Relaxed surfaces of Zr3Al2P8O24F10 (P-1)

Miller indices refer to the conventional cell with roughly a = 5.6 Å, b = 5.4 Å, c = 21.2 Å, alpha = 83.2°, beta = 95.6°, gamma = 90.0°. A slab's termination, or an adsorbate's site, needn't be the most stable one. Unless it was free, the lattice is the bulk crystal's, which may come from another functional.

A (001) slab (2 Al, 10 F, 24 O, 8 P and 3 Zr atoms), relaxed in r2SCAN+rVV10:
47
Lattice="5.3902 0 0 0.0153 5.7173 0 0 0 36.1122" pbc="T T F"
F 5.389 0.667 7.669
Al 0.017 5.596 9.099
O 1.45 4.603 9.319
O 3.967 4.62 9.332
P 2.707 4.261 10.073
F 2.716 2.718 10.164
O 0.02 1.026 10.429
O 2.696 4.756 11.503
F 5.382 3.147 11.605
P 0.014 1.613 11.81
O 1.272 1.331 12.591
O 4.158 1.29 12.595
Zr 2.697 0.024 13.321
O 1.247 4.497 14.071
O 4.138 4.453 14.073
P 5.394 4.149 14.851
F 0.029 2.61 15.012
O 2.717 1.034 15.126
O 5.386 4.704 16.253
F 2.681 3.131 16.367
P 2.71 1.591 16.527
O 1.468 1.24 17.307
O 3.969 1.292 17.3
Zr 0 0 18.056
O 1.436 4.425 18.812
O 3.937 4.478 18.805
P 2.696 4.126 19.585
F 2.725 2.587 19.745
O 0.02 1.013 19.859
O 2.689 4.683 20.986
F 5.377 3.107 21.1
P 0.011 1.568 21.261
O 4.158 1.22 22.041
O 1.267 1.265 22.039
Zr 2.709 5.693 22.791
O 1.248 4.427 23.517
O 4.133 4.387 23.522
P 5.392 4.105 24.302
F 0.023 2.57 24.507
O 2.71 0.961 24.609
O 5.385 4.691 25.684
F 2.69 3 25.949
P 2.699 1.457 26.039
O 1.439 1.097 26.781
O 3.956 1.114 26.793
Al 5.388 0.121 27.013
F 0.017 5.05 28.443
